Relaxed structures from a DFT study of these cases:
- MoF6 adsorbed on 4H-SiC(0001), with one OH on each top Si atom
- the reaction O-H* + MoF6 → O-MoF5* + HF on 4H-SiC(0001), with one OH on each top Si atom

They can include metastable forms and reference structures, such as a clean host or a free molecule. Learned potentials proposed many of the starting structures, and made any amorphous part.

A slab (C48F6H24MoO12Si48), relaxed in r2SCAN+rVV10 with the first 36 atoms held:
139
Lattice="10.6518 0 0 -5.3259 9.2248 0 0 0 30" pbc="T T F"
H 0 0 6
H 5.326 0 6
H 2.663 1.538 6
H 7.989 1.538 6
H 0 3.075 6
H 5.326 3.075 6
H -2.663 4.613 6
H 2.663 4.613 6
H 0 6.15 6
H 5.326 6.15 6
H -2.663 7.688 6
H 2.663 7.688 6
C 0 0 7.098
C 5.326 0 7.098
C 2.663 1.537 7.098
C 7.989 1.537 7.098
C 0 3.075 7.098
C 5.326 3.075 7.098
C -2.663 4.612 7.098
C 2.663 4.612 7.098
C 0 6.15 7.098
C 5.326 6.15 7.098
C -2.663 7.687 7.098
C 2.663 7.687 7.098
Si 3.551 0 7.729
Si 8.876 0 7.729
Si 0.888 1.537 7.729
Si 6.214 1.537 7.729
Si -1.775 3.075 7.729
Si 3.551 3.075 7.729
Si 0.888 4.612 7.729
Si 6.214 4.612 7.729
Si -1.775 6.15 7.729
Si 3.551 6.15 7.729
Si -4.438 7.687 7.729
Si 0.888 7.687 7.729
C 3.55 0.001 9.616
C 8.876 0.001 9.616
C 0.887 1.536 9.616
C 6.213 1.536 9.616
C -1.775 3.076 9.616
C 3.55 3.076 9.616
C 0.887 4.611 9.616
C 6.213 4.611 9.616
C -1.776 6.151 9.616
C 3.55 6.151 9.616
C 0.887 7.686 9.616
C 6.213 7.686 9.616
Si 2.662 1.539 10.248
Si 7.988 1.539 10.248
Si -0.001 3.073 10.248
Si 5.325 3.073 10.247
Si -2.663 4.614 10.247
Si 2.662 4.614 10.247
Si -0.001 6.148 10.247
Si 5.325 6.148 10.247
Si -2.664 7.689 10.247
Si 2.662 7.689 10.247
Si -0.001 9.223 10.247
Si 5.325 9.223 10.247
C 2.663 1.542 12.129
C 7.989 1.542 12.129
C 0 3.071 12.13
C 5.326 3.07 12.128
C -2.662 4.617 12.129
C 2.663 4.616 12.128
C 0 6.145 12.129
C 5.326 6.145 12.128
C -2.663 7.692 12.128
C 2.663 7.692 12.128
C 0 9.22 12.129
C 5.326 9.221 12.129
Si 1.775 0.006 12.767
Si 7.101 0.006 12.766
Si 4.438 1.531 12.766
Si 9.764 1.531 12.768
Si 1.774 3.081 12.767
Si 7.101 3.081 12.765
Si -0.888 4.606 12.768
Si 4.438 4.606 12.765
Si -3.551 6.156 12.765
Si 1.776 6.156 12.765
Si -0.888 7.681 12.766
Si 4.438 7.681 12.766
C 1.781 0.016 14.657
C 7.106 0.016 14.655
C 4.444 1.521 14.656
C 9.77 1.521 14.658
C 1.78 3.092 14.657
C 7.107 3.091 14.653
C -0.882 4.597 14.659
C 4.444 4.596 14.655
C -3.545 6.167 14.654
C 1.782 6.166 14.654
C -0.882 7.671 14.656
C 4.444 7.671 14.656
Si 2.675 1.557 15.268
Si 8 1.557 15.267
Si 0.012 3.057 15.272
Si 5.339 3.056 15.267
Si -2.652 4.631 15.265
Si 2.676 4.631 15.267
Si 0.015 6.132 15.268
Si 5.339 6.13 15.267
Si -2.65 7.705 15.267
Si 2.676 7.706 15.267
Si -5.313 9.205 15.269
Si 0.013 9.206 15.267
O 2.782 1.632 16.914
O 8.107 1.624 16.91
O 0.13 2.989 16.917
O 5.446 2.985 16.913
O -2.559 4.699 16.909
O 2.783 4.707 16.913
O 0.15 6.075 16.91
O 5.451 6.057 16.912
O -2.539 7.776 16.914
O 2.785 7.782 16.913
O -5.203 9.13 16.914
O 0.117 9.136 16.914
H 1.983 1.989 17.332
H 7.319 1.992 17.338
H 4.647 2.631 17.334
H 7.286 5.041 17.326
H 1.984 5.068 17.33
H 4.66 5.694 17.339
H -3.341 8.117 17.338
H 1.982 8.129 17.333
H -0.682 8.78 17.333
H 4.644 8.79 17.336
H -0.67 2.667 17.362
H -0.645 5.786 17.383
F -1.694 3.052 19.388
F -1.26 5.614 19.444
F 6.957 4.717 19.551
Mo -2.162 4.422 20.52
F -0.632 4.135 21.481
F 7.587 3.229 21.575
F -2.614 5.789 21.65

A slab (C48F6H24MoO12Si48), relaxed in r2SCAN+rVV10 with the first 36 atoms held:
139
Lattice="10.6518 0 0 -5.3259 9.2248 0 0 0 30" pbc="T T F"
H 0 0 6
H 5.326 0 6
H 2.663 1.538 6
H 7.989 1.538 6
H 0 3.075 6
H 5.326 3.075 6
H -2.663 4.613 6
H 2.663 4.613 6
H 0 6.15 6
H 5.326 6.15 6
H -2.663 7.688 6
H 2.663 7.688 6
C 0 0 7.098
C 5.326 0 7.098
C 2.663 1.537 7.098
C 7.989 1.537 7.098
C 0 3.075 7.098
C 5.326 3.075 7.098
C -2.663 4.612 7.098
C 2.663 4.612 7.098
C 0 6.15 7.098
C 5.326 6.15 7.098
C -2.663 7.687 7.098
C 2.663 7.687 7.098
Si 3.551 0 7.729
Si 8.876 0 7.729
Si 0.888 1.537 7.729
Si 6.214 1.537 7.729
Si -1.775 3.075 7.729
Si 3.551 3.075 7.729
Si 0.888 4.612 7.729
Si 6.214 4.612 7.729
Si -1.775 6.15 7.729
Si 3.551 6.15 7.729
Si -4.438 7.687 7.729
Si 0.888 7.687 7.729
C 3.55 0.001 9.616
C 8.876 0.001 9.616
C 0.887 1.536 9.616
C 6.213 1.536 9.616
C -1.776 3.076 9.616
C 3.55 3.076 9.616
C 0.887 4.611 9.616
C 6.213 4.611 9.616
C -1.776 6.151 9.616
C 3.55 6.151 9.616
C 0.887 7.686 9.616
C 6.213 7.686 9.616
Si 2.662 1.539 10.247
Si 7.988 1.539 10.247
Si -0.001 3.073 10.247
Si 5.325 3.074 10.248
Si -2.664 4.614 10.247
Si 2.662 4.614 10.247
Si -0.001 6.148 10.247
Si 5.325 6.148 10.247
Si -2.664 7.689 10.247
Si 2.662 7.689 10.247
Si -0.001 9.223 10.247
Si 5.325 9.223 10.247
C 2.663 1.541 12.129
C 7.989 1.542 12.129
C 0 3.07 12.128
C 5.326 3.071 12.13
C -2.663 4.616 12.128
C 2.663 4.617 12.129
C 0 6.146 12.128
C 5.326 6.145 12.129
C -2.663 7.692 12.128
C 2.663 7.692 12.128
C 0 9.221 12.129
C 5.326 9.22 12.129
Si 1.775 0.006 12.766
Si 7.101 0.006 12.766
Si 4.438 1.531 12.767
Si 9.764 1.531 12.766
Si 1.775 3.08 12.765
Si 7.101 3.081 12.766
Si -0.888 4.606 12.765
Si 4.438 4.606 12.768
Si -3.55 6.156 12.765
Si 1.775 6.156 12.765
Si -0.888 7.681 12.766
Si 4.438 7.681 12.766
C 1.78 0.016 14.655
C 7.107 0.016 14.657
C 4.444 1.521 14.657
C 9.77 1.521 14.655
C 1.781 3.09 14.652
C 7.106 3.091 14.656
C -0.882 4.596 14.655
C 4.444 4.597 14.659
C -3.544 6.166 14.653
C 1.781 6.167 14.653
C -0.882 7.671 14.656
C 4.444 7.671 14.655
Si 2.675 1.556 15.266
Si 8.002 1.557 15.268
Si 0.014 3.056 15.266
Si 5.339 3.056 15.272
Si -2.65 4.631 15.267
Si 2.674 4.631 15.264
Si 0.013 6.131 15.266
Si 5.341 6.132 15.267
Si -2.651 7.706 15.267
Si 2.676 7.705 15.267
Si -5.313 9.206 15.267
Si 0.013 9.206 15.269
O 2.782 1.624 16.91
O 8.109 1.631 16.914
O 0.121 2.984 16.913
O 5.459 2.988 16.916
O -2.542 4.706 16.913
O 2.767 4.7 16.908
O 0.126 6.058 16.912
O 5.479 6.077 16.909
O -2.543 7.78 16.913
O 2.787 7.775 16.914
O -5.21 9.137 16.914
O 0.123 9.132 16.914
H 1.989 1.985 17.337
H 7.308 1.986 17.331
H -0.68 2.633 17.332
H 1.957 5.035 17.325
H 7.308 5.061 17.329
H -0.667 5.7 17.34
H -3.35 8.114 17.334
H 1.984 8.113 17.338
H -0.682 8.796 17.338
H 4.64 8.786 17.333
H 4.66 2.67 17.363
H 4.682 5.801 17.386
F 3.674 3.094 19.374
F 4.077 5.665 19.437
F 1.659 4.736 19.561
Mo 3.203 4.454 20.516
F 4.749 4.186 21.458
F 2.328 3.244 21.575
F 2.74 5.809 21.658

A slab (C48F6H24MoO12Si48), relaxed in r2SCAN+rVV10 with the first 36 atoms held:
139
Lattice="10.6518 0 0 -5.3259 9.2248 0 0 0 30" pbc="T T F"
H 0 0 6
H 5.326 0 6
H 2.663 1.538 6
H 7.989 1.538 6
H 0 3.075 6
H 5.326 3.075 6
H -2.663 4.613 6
H 2.663 4.613 6
H 0 6.15 6
H 5.326 6.15 6
H -2.663 7.688 6
H 2.663 7.688 6
C 0 0 7.098
C 5.326 0 7.098
C 2.663 1.537 7.098
C 7.989 1.537 7.098
C 0 3.075 7.098
C 5.326 3.075 7.098
C -2.663 4.612 7.098
C 2.663 4.612 7.098
C 0 6.15 7.098
C 5.326 6.15 7.098
C -2.663 7.687 7.098
C 2.663 7.687 7.098
Si 3.551 0 7.729
Si 8.876 0 7.729
Si 0.888 1.537 7.729
Si 6.214 1.537 7.729
Si -1.775 3.075 7.729
Si 3.551 3.075 7.729
Si 0.888 4.612 7.729
Si 6.214 4.612 7.729
Si -1.775 6.15 7.729
Si 3.551 6.15 7.729
Si -4.438 7.687 7.729
Si 0.888 7.687 7.729
C 3.55 0.001 9.616
C 8.876 0.001 9.616
C 0.887 1.536 9.616
C 6.213 1.536 9.616
C -1.776 3.076 9.616
C 3.55 3.076 9.616
C 0.887 4.611 9.616
C 6.213 4.611 9.616
C -1.776 6.151 9.616
C 3.55 6.151 9.616
C 0.887 7.686 9.616
C 6.213 7.686 9.616
Si 2.662 1.539 10.247
Si 7.988 1.539 10.247
Si -0.001 3.073 10.247
Si 5.325 3.073 10.247
Si -2.664 4.614 10.247
Si 2.662 4.614 10.247
Si -0.001 6.148 10.247
Si 5.325 6.148 10.247
Si -2.664 7.689 10.247
Si 2.662 7.689 10.248
Si -0.001 9.223 10.247
Si 5.325 9.223 10.247
C 2.663 1.542 12.128
C 7.989 1.541 12.129
C 0 3.071 12.128
C 5.326 3.07 12.129
C -2.663 4.616 12.129
C 2.663 4.617 12.128
C 0 6.145 12.129
C 5.326 6.145 12.129
C -2.663 7.692 12.128
C 2.663 7.691 12.13
C 0 9.221 12.128
C 5.326 9.22 12.128
Si 1.775 0.006 12.766
Si 7.101 0.006 12.767
Si 4.438 1.531 12.766
Si 9.764 1.531 12.765
Si 1.775 3.081 12.765
Si 7.101 3.081 12.766
Si -0.888 4.606 12.766
Si 4.438 4.606 12.766
Si -3.551 6.156 12.766
Si 1.775 6.155 12.767
Si -0.888 7.681 12.765
Si 4.438 7.681 12.766
C 1.781 0.016 14.656
C 7.106 0.016 14.657
C 4.444 1.521 14.656
C 9.77 1.52 14.654
C 1.781 3.091 14.654
C 7.106 3.091 14.655
C -0.882 4.596 14.656
C 4.444 4.596 14.655
C -3.545 6.166 14.655
C 1.781 6.165 14.657
C -0.883 7.672 14.653
C 4.444 7.671 14.656
Si 2.675 1.557 15.267
Si 8.002 1.557 15.268
Si 0.013 3.055 15.265
Si 5.339 3.056 15.267
Si -2.651 4.63 15.267
Si 2.676 4.63 15.269
Si 0.012 6.133 15.267
Si 5.339 6.131 15.267
Si -2.65 7.706 15.265
Si 2.676 7.705 15.269
Si -5.313 9.206 15.267
Si 0.012 9.206 15.268
O 2.78 1.629 16.914
O 8.118 1.63 16.912
O 0.131 2.978 16.909
O 5.445 2.983 16.913
O -2.55 4.7 16.912
O 2.801 4.691 16.912
O 0.121 6.078 16.91
O 5.445 6.056 16.913
O -2.539 7.776 16.912
O 2.788 7.78 16.914
O -5.205 9.131 16.914
O 0.114 9.134 16.914
H 1.98 1.989 17.329
H 7.331 1.999 17.343
H -0.665 2.634 17.345
H 4.644 2.632 17.332
H 7.31 5.067 17.334
H 4.647 5.697 17.331
H -3.338 8.123 17.337
H 1.982 8.113 17.339
H -0.685 8.778 17.331
H 4.644 8.786 17.334
H 1.998 4.977 17.373
H -0.698 5.808 17.353
F 1.021 4.484 19.391
F -1.29 5.656 19.449
F -1.167 3.063 19.487
Mo -0.44 4.41 20.505
F 0.415 3.162 21.538
F 0.272 5.759 21.516
F -1.901 4.35 21.606

A slab (C48F6H24MoO12Si48), relaxed in r2SCAN+rVV10 with the first 36 atoms held:
139
Lattice="10.6518 0 0 -5.3259 9.2248 0 0 0 30" pbc="T T F"
H 0 0 6
H 5.326 0 6
H 2.663 1.538 6
H 7.989 1.538 6
H 0 3.075 6
H 5.326 3.075 6
H -2.663 4.613 6
H 2.663 4.613 6
H 0 6.15 6
H 5.326 6.15 6
H -2.663 7.688 6
H 2.663 7.688 6
C 0 0 7.098
C 5.326 0 7.098
C 2.663 1.537 7.098
C 7.989 1.537 7.098
C 0 3.075 7.098
C 5.326 3.075 7.098
C -2.663 4.612 7.098
C 2.663 4.612 7.098
C 0 6.15 7.098
C 5.326 6.15 7.098
C -2.663 7.687 7.098
C 2.663 7.687 7.098
Si 3.551 0 7.729
Si 8.876 0 7.729
Si 0.888 1.537 7.729
Si 6.214 1.537 7.729
Si -1.775 3.075 7.729
Si 3.551 3.075 7.729
Si 0.888 4.612 7.729
Si 6.214 4.612 7.729
Si -1.775 6.15 7.729
Si 3.551 6.15 7.729
Si -4.438 7.687 7.729
Si 0.888 7.687 7.729
C 3.55 0.001 9.616
C 8.876 0.001 9.616
C 0.887 1.536 9.616
C 6.213 1.536 9.616
C -1.776 3.076 9.616
C 3.55 3.076 9.616
C 0.887 4.611 9.616
C 6.213 4.611 9.616
C -1.776 6.151 9.616
C 3.55 6.151 9.616
C -4.439 7.686 9.616
C 0.887 7.686 9.616
Si 2.662 1.539 10.247
Si 7.988 1.539 10.247
Si -0.001 3.074 10.247
Si 5.325 3.073 10.247
Si -2.664 4.614 10.247
Si 2.662 4.614 10.247
Si -0.001 6.148 10.248
Si 5.325 6.148 10.247
Si -2.664 7.689 10.247
Si 2.662 7.689 10.247
Si -0.001 9.223 10.247
Si 5.325 9.223 10.247
C 2.663 1.542 12.128
C 7.989 1.542 12.129
C 0 3.071 12.129
C 5.326 3.07 12.129
C -2.663 4.617 12.129
C 2.663 4.617 12.129
C 0 6.145 12.13
C 5.326 6.146 12.128
C -2.663 7.692 12.129
C 2.662 7.692 12.129
C 0 9.22 12.128
C 5.326 9.22 12.128
Si 1.775 0.006 12.765
Si 7.101 0.006 12.766
Si 4.438 1.531 12.764
Si 9.764 1.531 12.765
Si 1.775 3.081 12.766
Si 7.101 3.081 12.767
Si -0.889 4.606 12.767
Si 4.438 4.606 12.765
Si -3.551 6.156 12.766
Si 1.775 6.156 12.766
Si -0.888 7.681 12.766
Si 4.437 7.681 12.765
C 1.78 0.016 14.655
C 7.106 0.017 14.656
C 4.443 1.52 14.652
C 9.77 1.521 14.653
C 1.781 3.092 14.656
C 7.107 3.091 14.657
C -0.884 4.596 14.658
C 4.443 4.596 14.653
C -3.545 6.166 14.655
C 1.78 6.166 14.657
C -0.882 7.671 14.656
C 4.443 7.671 14.654
Si 2.675 1.556 15.266
Si 8.003 1.556 15.268
Si 0.012 3.055 15.268
Si 5.337 3.055 15.264
Si -2.653 4.631 15.272
Si 2.676 4.631 15.268
Si 0.012 6.13 15.269
Si 5.338 6.131 15.264
Si -2.651 7.706 15.267
Si 2.675 7.706 15.268
Si -5.314 9.205 15.266
Si 0.012 9.207 15.267
O 2.789 1.626 16.91
O 8.134 1.618 16.91
O 0.118 2.98 16.914
O 5.432 2.982 16.907
O -2.547 4.701 16.918
O 2.787 4.702 16.915
O 0.116 6.056 16.915
O 5.449 6.065 16.907
O -2.542 7.781 16.913
O 2.78 7.779 16.914
O -5.205 9.13 16.912
O 0.121 9.136 16.914
H 2.001 1.989 17.342
H -0.679 2.613 17.329
H 4.631 2.625 17.323
H 7.305 5.045 17.348
H 1.991 5.057 17.34
H -0.683 5.697 17.332
H 4.666 5.693 17.34
H -3.345 8.127 17.334
H 1.984 8.141 17.332
H -0.68 8.788 17.335
H 4.646 8.777 17.332
H 7.346 1.935 17.375
F 6.029 4.679 19.395
F 6.82 2.214 19.505
F 4.276 2.735 19.503
Mo 5.709 3.269 20.526
F 4.585 4.328 21.511
F 7.132 3.788 21.554
F 5.412 1.862 21.658

A slab (C48F6H24MoO12Si48), relaxed in r2SCAN+rVV10 with the first 36 atoms held:
139
Lattice="10.6518 0 0 -5.3259 9.2248 0 0 0 30" pbc="T T F"
H 0 0 6
H 5.326 0 6
H 2.663 1.538 6
H 7.989 1.538 6
H 0 3.075 6
H 5.326 3.075 6
H -2.663 4.613 6
H 2.663 4.613 6
H 0 6.15 6
H 5.326 6.15 6
H -2.663 7.688 6
H 2.663 7.688 6
C 0 0 7.098
C 5.326 0 7.098
C 2.663 1.537 7.098
C 7.989 1.537 7.098
C 0 3.075 7.098
C 5.326 3.075 7.098
C -2.663 4.612 7.098
C 2.663 4.612 7.098
C 0 6.15 7.098
C 5.326 6.15 7.098
C -2.663 7.687 7.098
C 2.663 7.687 7.098
Si 3.551 0 7.729
Si 8.876 0 7.729
Si 0.888 1.537 7.729
Si 6.214 1.537 7.729
Si -1.775 3.075 7.729
Si 3.551 3.075 7.729
Si 0.888 4.612 7.729
Si 6.214 4.612 7.729
Si -1.775 6.15 7.729
Si 3.551 6.15 7.729
Si -4.438 7.687 7.729
Si 0.888 7.687 7.729
C 3.55 0.001 9.616
C 8.876 0.001 9.616
C 0.887 1.536 9.616
C 6.213 1.536 9.616
C -1.776 3.076 9.616
C 3.55 3.076 9.616
C 0.887 4.611 9.616
C 6.213 4.611 9.616
C -1.776 6.151 9.616
C 3.55 6.151 9.616
C 0.887 7.686 9.616
C 6.213 7.686 9.616
Si 2.662 1.539 10.248
Si 7.988 1.539 10.247
Si -0.001 3.073 10.247
Si 5.325 3.073 10.247
Si -2.664 4.614 10.247
Si 2.662 4.614 10.247
Si -0.001 6.148 10.247
Si 5.325 6.148 10.247
Si -2.664 7.689 10.247
Si 2.662 7.689 10.247
Si -0.001 9.223 10.248
Si 5.325 9.223 10.247
C 2.663 1.542 12.129
C 7.989 1.542 12.129
C 0 3.071 12.129
C 5.325 3.07 12.129
C -2.663 4.617 12.129
C 2.663 4.617 12.129
C 0 6.145 12.129
C 5.325 6.145 12.128
C -2.663 7.692 12.128
C 2.663 7.692 12.129
C 0 9.22 12.13
C 5.326 9.22 12.128
Si 1.775 0.006 12.766
Si 7.101 0.007 12.767
Si 4.438 1.531 12.767
Si 9.764 1.531 12.766
Si 1.775 3.082 12.766
Si 7.1 3.081 12.765
Si -0.888 4.606 12.766
Si 4.438 4.606 12.765
Si -3.551 6.157 12.764
Si 1.775 6.156 12.766
Si -0.888 7.681 12.767
Si 4.438 7.681 12.765
C 1.781 0.017 14.657
C 7.106 0.017 14.657
C 4.443 1.521 14.657
C 9.77 1.52 14.654
C 1.78 3.092 14.657
C 7.105 3.091 14.654
C -0.883 4.595 14.657
C 4.443 4.595 14.655
C -3.547 6.168 14.651
C 1.781 6.167 14.655
C -0.883 7.67 14.658
C 4.443 7.671 14.654
Si 2.675 1.557 15.268
Si 8.002 1.558 15.267
Si 0.011 3.055 15.268
Si 5.338 3.056 15.269
Si -2.654 4.633 15.262
Si 2.675 4.632 15.268
Si 0.013 6.129 15.27
Si 5.337 6.131 15.264
Si -2.651 7.706 15.268
Si 2.675 7.707 15.267
Si -5.313 9.204 15.267
Si 0.012 9.205 15.269
O 2.781 1.632 16.915
O 8.124 1.633 16.911
O 0.114 2.98 16.915
O 5.44 2.987 16.915
O -2.568 4.71 16.907
O 2.781 4.706 16.914
O 0.137 6.057 16.913
O 5.449 6.061 16.909
O -2.544 7.775 16.914
O 2.784 7.782 16.914
O -5.207 9.125 16.914
O 0.118 9.131 16.915
H 1.984 1.992 17.334
H -0.684 2.612 17.328
H 4.647 2.617 17.333
H 1.984 5.072 17.33
H 7.295 5.112 17.308
H 4.667 5.684 17.339
H -3.347 8.117 17.338
H 1.987 8.143 17.333
H -0.679 8.77 17.334
H 4.653 8.75 17.33
H 7.351 2.013 17.356
H -0.636 5.683 17.363
F 7.669 3.088 19.447
F -1.031 4.82 19.414
F 7.15 5.627 19.5
Mo -2.468 4.491 20.513
F -1.435 3.354 21.509
F 6.755 4.172 21.612
F -1.963 5.896 21.572

A slab (C48F6H24MoO12Si48), relaxed in r2SCAN+rVV10 with the first 36 atoms held:
139
Lattice="10.6518 0 0 -5.3259 9.2248 0 0 0 30" pbc="T T F"
H 0 0 6
H 5.326 0 6
H 2.663 1.538 6
H 7.989 1.538 6
H 0 3.075 6
H 5.326 3.075 6
H -2.663 4.613 6
H 2.663 4.613 6
H 0 6.15 6
H 5.326 6.15 6
H -2.663 7.688 6
H 2.663 7.688 6
C 0 0 7.098
C 5.326 0 7.098
C 2.663 1.537 7.098
C 7.989 1.537 7.098
C 0 3.075 7.098
C 5.326 3.075 7.098
C -2.663 4.612 7.098
C 2.663 4.612 7.098
C 0 6.15 7.098
C 5.326 6.15 7.098
C -2.663 7.687 7.098
C 2.663 7.687 7.098
Si 3.551 0 7.729
Si 8.876 0 7.729
Si 0.888 1.537 7.729
Si 6.214 1.537 7.729
Si -1.775 3.075 7.729
Si 3.551 3.075 7.729
Si 0.888 4.612 7.729
Si 6.214 4.612 7.729
Si -1.775 6.15 7.729
Si 3.551 6.15 7.729
Si -4.438 7.687 7.729
Si 0.888 7.687 7.729
C 3.55 0.001 9.616
C 8.876 0.001 9.616
C 0.887 1.536 9.616
C 6.213 1.536 9.616
C -1.776 3.076 9.616
C 3.55 3.076 9.616
C 0.887 4.611 9.616
C 6.213 4.611 9.616
C -1.776 6.151 9.616
C 3.55 6.151 9.616
C 0.887 7.686 9.616
C 6.213 7.686 9.616
Si 2.662 1.539 10.247
Si 7.988 1.539 10.247
Si -0.001 3.073 10.247
Si 5.325 3.073 10.247
Si -2.664 4.614 10.247
Si 2.662 4.614 10.247
Si -0.001 6.148 10.247
Si 5.325 6.148 10.247
Si -2.664 7.689 10.247
Si 2.662 7.689 10.248
Si -0.001 9.223 10.247
Si 5.325 9.223 10.247
C 2.663 1.542 12.129
C 7.989 1.541 12.129
C 0 3.07 12.129
C 5.326 3.07 12.128
C -2.663 4.616 12.129
C 2.663 4.617 12.128
C 0 6.145 12.129
C 5.326 6.146 12.128
C -2.663 7.692 12.128
C 2.663 7.691 12.129
C 0 9.221 12.128
C 5.326 9.22 12.129
Si 1.775 0.006 12.766
Si 7.101 0.006 12.767
Si 4.438 1.531 12.766
Si 9.764 1.531 12.766
Si 1.775 3.081 12.765
Si 7.101 3.081 12.766
Si -0.888 4.606 12.766
Si 4.438 4.606 12.765
Si -3.551 6.156 12.765
Si 1.775 6.155 12.767
Si -0.888 7.682 12.764
Si 4.438 7.681 12.766
C 1.781 0.016 14.656
C 7.107 0.016 14.657
C 4.444 1.521 14.655
C 9.77 1.521 14.655
C 1.781 3.091 14.654
C 7.107 3.091 14.655
C -0.882 4.596 14.656
C 4.444 4.596 14.654
C -3.545 6.166 14.655
C 1.781 6.165 14.657
C -0.883 7.672 14.652
C 4.443 7.671 14.656
Si 2.675 1.557 15.267
Si 8.002 1.556 15.268
Si 0.013 3.056 15.266
Si 5.339 3.056 15.267
Si -2.651 4.631 15.268
Si 2.676 4.63 15.268
Si 0.012 6.133 15.266
Si 5.339 6.13 15.267
Si -2.65 7.706 15.265
Si 2.675 7.705 15.269
Si -5.313 9.206 15.268
Si 0.012 9.206 15.267
O 2.78 1.628 16.914
O 8.114 1.629 16.913
O 0.131 2.98 16.909
O 5.446 2.983 16.913
O -2.548 4.7 16.912
O 2.804 4.692 16.911
O 0.124 6.081 16.908
O 5.445 6.056 16.913
O -2.537 7.776 16.911
O 2.785 7.779 16.915
O -5.205 9.13 16.914
O 0.115 9.134 16.914
H 1.98 1.986 17.33
H 7.32 1.987 17.339
H -0.667 2.646 17.349
H 4.644 2.635 17.333
H 7.308 5.06 17.335
H 4.646 5.697 17.33
H -3.337 8.12 17.338
H 1.977 8.107 17.339
H -0.686 8.779 17.331
H 4.644 8.787 17.335
H 2.001 4.977 17.374
H -0.696 5.819 17.355
F 1.041 4.48 19.373
F -1.17 3.107 19.509
F -1.253 5.699 19.452
Mo -0.407 4.449 20.506
F 0.44 3.196 21.54
F 0.349 5.799 21.483
F -1.849 4.429 21.634

A slab (C48F5H23MoO12Si48), relaxed in r2SCAN+rVV10 with the first 36 atoms held:
137
Lattice="10.6518 0 0 -5.3259 9.2248 0 0 0 30" pbc="T T F"
H 0 0 6
H 5.326 0 6
H 2.663 1.538 6
H 7.989 1.538 6
H 0 3.075 6
H 5.326 3.075 6
H -2.663 4.613 6
H 2.663 4.613 6
H 0 6.15 6
H 5.326 6.15 6
H -2.663 7.688 6
H 2.663 7.688 6
C 0 0 7.098
C 5.326 0 7.098
C 2.663 1.537 7.098
C 7.989 1.537 7.098
C 0 3.075 7.098
C 5.326 3.075 7.098
C -2.663 4.612 7.098
C 2.663 4.612 7.098
C 0 6.15 7.098
C 5.326 6.15 7.098
C -2.663 7.687 7.098
C 2.663 7.687 7.098
Si 3.551 0 7.729
Si 8.877 0 7.729
Si 0.888 1.537 7.729
Si 6.214 1.537 7.729
Si -1.775 3.075 7.729
Si 3.551 3.075 7.729
Si 0.888 4.612 7.729
Si 6.213 4.612 7.729
Si -1.775 6.15 7.729
Si 3.551 6.15 7.729
Si -4.438 7.687 7.729
Si 0.888 7.687 7.729
C 8.879 -0.001 9.618
C 0.887 1.538 9.618
C 6.216 1.538 9.615
C -1.775 3.076 9.617
C 3.55 3.072 9.615
C 0.886 4.612 9.616
C 6.214 4.615 9.616
C 3.552 6.148 9.616
C -1.777 6.152 9.617
C -4.439 7.69 9.619
C 0.89 7.687 9.614
C -1.776 9.223 9.616
Si 5.327 0 10.24
Si 2.661 1.534 10.248
Si 7.992 1.537 10.246
Si -0.002 3.075 10.249
Si 5.326 3.077 10.241
Si -2.663 4.614 10.246
Si 2.663 4.609 10.243
Si -0.001 6.151 10.243
Si 5.326 6.152 10.248
Si 2.666 7.685 10.244
Si 0.001 0.002 10.251
Si -2.665 7.689 10.251
C 0.001 0.005 12.141
C 5.327 0.001 12.116
C 2.662 1.531 12.134
C 7.993 1.535 12.13
C -0.002 3.075 12.136
C 5.327 3.081 12.118
C -2.662 4.613 12.128
C 2.663 4.606 12.122
C -0.002 6.152 12.123
C 5.326 6.156 12.134
C -2.667 7.688 12.139
C 2.667 7.682 12.127
Si 4.445 1.541 12.749
Si -0.888 1.54 12.778
Si 1.777 3.07 12.764
Si 7.101 3.073 12.757
Si -0.888 4.618 12.766
Si 4.437 4.616 12.759
Si 1.773 6.141 12.753
Si 7.101 6.145 12.773
Si -0.887 7.693 12.759
Si 4.44 7.695 12.771
Si -3.553 9.222 12.785
Si 1.774 9.218 12.754
C 4.456 1.549 14.625
C 7.106 3.066 14.636
C 4.44 4.624 14.647
C 1.776 6.131 14.633
C -0.883 7.7 14.644
C 1.777 9.207 14.634
C -0.887 1.548 14.692
C 1.783 3.062 14.653
C -0.882 4.625 14.658
C 7.105 6.136 14.667
C 4.442 7.702 14.675
C -3.55 9.219 14.708
Si 5.34 0.015 15.25
Si 2.656 7.667 15.249
Si -0.005 0.012 15.293
Si 2.703 1.542 15.262
Si 7.974 1.52 15.267
Si 0.018 3.096 15.271
Si 5.342 3.089 15.252
Si 2.674 4.602 15.258
Si 8.001 4.589 15.273
Si 0.013 6.167 15.258
Si 5.334 6.154 15.271
Si -2.641 7.662 15.282
O 5.448 0.082 16.894
O 2.979 1.541 16.875
O 7.998 1.477 16.898
O 0.179 3.135 16.912
O 5.471 3.159 16.894
O -2.537 4.508 16.913
O 2.784 4.561 16.905
O 0.137 6.234 16.903
O 5.425 6.214 16.912
O -2.465 7.592 16.916
O 2.739 7.578 16.879
O -0.021 0.053 17.015
H 4.65 0.447 17.309
H 7.193 1.117 17.301
H 4.649 3.41 17.339
H 7.328 4.137 17.341
H 1.956 4.32 17.346
H -0.661 6.582 17.332
H 1.928 7.275 17.315
H -0.631 3.344 17.401
H 4.575 6.361 17.353
H -3.21 7.266 17.441
H 2.274 1.568 17.54
Mo -0.051 0.126 18.853
F 1.46 1.234 18.931
F 9.592 1.647 18.994
F -4.252 7.879 18.971
F 3.81 8.288 19.08
F 0.069 0.153 20.7
